Relaxed crystal structures

Na2Pb3S4 (R-3m), relaxed in r2SCAN+rVV10:
{"group": "R-3m", "cell": {"a": 4.314, "c": 41.82}, "sites": [["Pb", "3a", 0, 0, 0], ["Pb", "6c", 0, 0, 0.4131], ["S", "6c", 0, 0, 0.2934], ["S", "6c", 0, 0, 0.1209], ["Na", "6c", 0, 0, 0.1894]]}

Na2Pb2S3 (C2/m), relaxed in r2SCAN+rVV10:
{"group": "C2/m", "cell": {"a": 13.923, "b": 4.283, "c": 7.007, "beta": 110.56}, "sites": [["Na", "4i", 0.1648, 0, 0.3418], ["Pb", "4i", 0.3858, 0, 0.1255], ["S", "2a", 0, 0, 0], ["S", "4i", 0.2377, 0, 0.7594]]}

Na2Pb2S3 (P-3m1), relaxed in r2SCAN+rVV10:
{"group": "P-3m1", "cell": {"a": 4.24, "c": 11.14}, "sites": [["S", "1a", 0, 0, 0], ["Pb", "2d", "1/3", "2/3", 0.1525], ["S", "2d", "1/3", "2/3", 0.6822], ["Na", "2d", "1/3", "2/3", 0.4239]]}

Na2Pb2S3 (R-3m), relaxed in r2SCAN+rVV10:
{"group": "R-3m", "cell": {"a": 4.35, "c": 31.543}, "sites": [["S", "3a", 0, 0, 0], ["Pb", "6c", 0, 0, 0.3857], ["S", "6c", 0, 0, 0.2269], ["Na", "6c", 0, 0, 0.1363]]}

Pb5TeS4 (R-3m), relaxed in r2SCAN+rVV10:
{"group": "R-3m", "cell": {"a": 4.283, "c": 52.359}, "sites": [["Te", "3a", 0, 0, 0], ["Pb", "6c", 0, 0, 0.2945], ["Pb", "6c", 0, 0, 0.1026], ["Pb", "3b", 0, 0, 0.5], ["S", "6c", 0, 0, 0.4038], ["S", "6c", 0, 0, 0.1988]]}
